Relaxed surfaces of NbS2Cl2 (C2/m)

Miller indices refer to the conventional cell with roughly a = 6.3 Å, b = 11.1 Å, c = 6.7 Å, beta = 111.0°. A slab's termination, or an adsorbate's site, needn't be the most stable one. Unless it was free, the lattice is the bulk crystal's, which may come from another functional.

A (001) slab (8 Cl, 4 Nb and 8 S atoms), relaxed in r2SCAN+D4:
20
Lattice="6.2773 0 0 3.1387 5.5585 0 0 0 25.1491" pbc="T T F"
S 3.706 0 7.383
Cl 5.823 2.302 7.972
Cl 2.685 3.257 7.972
S 2.057 0 8.532
Nb 3.875 1.433 9.413
Nb 7.014 4.125 9.413
S 5.694 0 10.298
Cl 1.926 2.307 10.851
Cl 5.065 3.251 10.851
S 4.043 0 11.443
S 1.291 0 13.706
Cl 3.408 2.307 14.298
Cl 6.547 3.251 14.298
S 5.918 0 14.851
Nb 1.459 1.433 15.736
Nb 4.598 4.125 15.736
S 3.278 0 16.617
Cl 5.789 2.302 17.178
Cl 2.65 3.257 17.178
S 1.629 0 17.767

A (011) slab (20 Cl, 10 Nb and 20 S atoms), relaxed in r2SCAN+D4:
50
Lattice="6.2773 0 0 2.4066 12.783 0 0 0 30.5335" pbc="T T F"
Cl 4.513 12.298 7.653
S 0.615 2.6 8.046
S 5.181 2.101 9.023
Nb 0.673 0.418 9.237
Cl 7.799 11.514 9.575
Cl 2.676 4.399 9.665
Cl 5.815 5.229 10.11
Nb 0.731 2.946 10.519
S 2.556 1.222 10.604
S 3.715 7.562 10.727
S 0.9 0.742 11.675
S 2.059 7.001 11.72
Nb 3.872 5.314 11.797
Cl 5.053 3.023 12.184
Cl 5.816 9.294 12.386
Cl 1.925 3.856 12.641
Cl 2.68 10.103 12.872
Nb 3.873 7.811 13.202
S 5.697 6.135 13.259
S 6.844 12.398 13.507
S 4.054 5.569 14.268
Nb 7.008 10.144 14.549
S 5.192 11.832 14.501
Cl 1.921 7.849 14.886
Cl 0.274 1.318 15.179
Cl 5.061 8.674 15.354
Cl 3.414 2.143 15.648
S 2.549 10.944 16.033
Nb 7.011 12.631 15.984
S 1.281 4.423 16.266
S 7.174 10.377 17.026
Nb 1.462 2.181 17.331
S 5.915 3.858 17.275
Cl 5.061 12.672 17.662
Cl 3.41 6.137 17.892
Cl 5.796 0.698 18.148
Cl 6.559 6.969 18.35
Nb 1.463 4.679 18.736
S 3.275 2.991 18.814
S 4.434 9.25 18.859
S 1.62 2.431 19.807
S 2.778 8.77 19.93
Nb 4.603 7.046 20.014
Cl 5.798 4.763 20.424
Cl 2.658 5.593 20.868
Cl 6.22 11.262 20.959
Nb 4.662 9.574 21.296
S 6.432 7.891 21.511
S 4.72 7.392 22.487
Cl 3.228 10.477 22.88

A (11-2) slab (16 Cl, 8 Nb and 16 S atoms), relaxed in r2SCAN+D4:
40
Lattice="6.3834 0 0 1.3938 10.8583 0 0 0 29.9406" pbc="T T F"
S 3.202 5.502 8.568
Cl 1.273 1.927 8.83
Cl 6.291 4.843 8.766
S 4.192 2.63 10.008
Nb 2.008 3.856 9.98
S 2.45 6.288 10.279
Cl 5.549 7.445 10.539
Nb 4.547 5.012 10.619
S 3.455 3.114 11.825
Cl 6.721 4.032 11.796
Cl 3.17 9.304 11.85
S 6.516 10.224 11.787
Nb 5.341 8.347 12.933
Cl 4.31 5.949 12.989
S 1.097 7.113 13.127
S 5.701 10.715 13.558
Cl 1.074 1.026 13.758
Nb 1.457 9.483 13.763
Cl 3.624 8.533 14.846
S 6.674 7.599 14.902
S 2.033 3.785 15.039
Cl 5.084 2.851 15.095
Nb 0.868 1.901 16.178
Cl 7.634 10.358 16.183
S 3.006 0.669 16.383
S 1.227 4.27 16.814
Nb 3.367 3.037 17.008
Cl 4.398 5.435 16.952
Cl 5.537 2.08 18.091
Cl 1.987 7.352 18.144
S 5.253 8.27 18.115
S 2.192 1.16 18.154
Nb 4.161 6.372 19.321
Cl 3.159 3.939 19.401
S 6.257 5.096 19.662
S 4.515 8.754 19.933
Nb 6.7 7.528 19.96
Cl 7.435 9.456 21.111
Cl 2.417 6.54 21.174
S 5.506 5.882 21.372
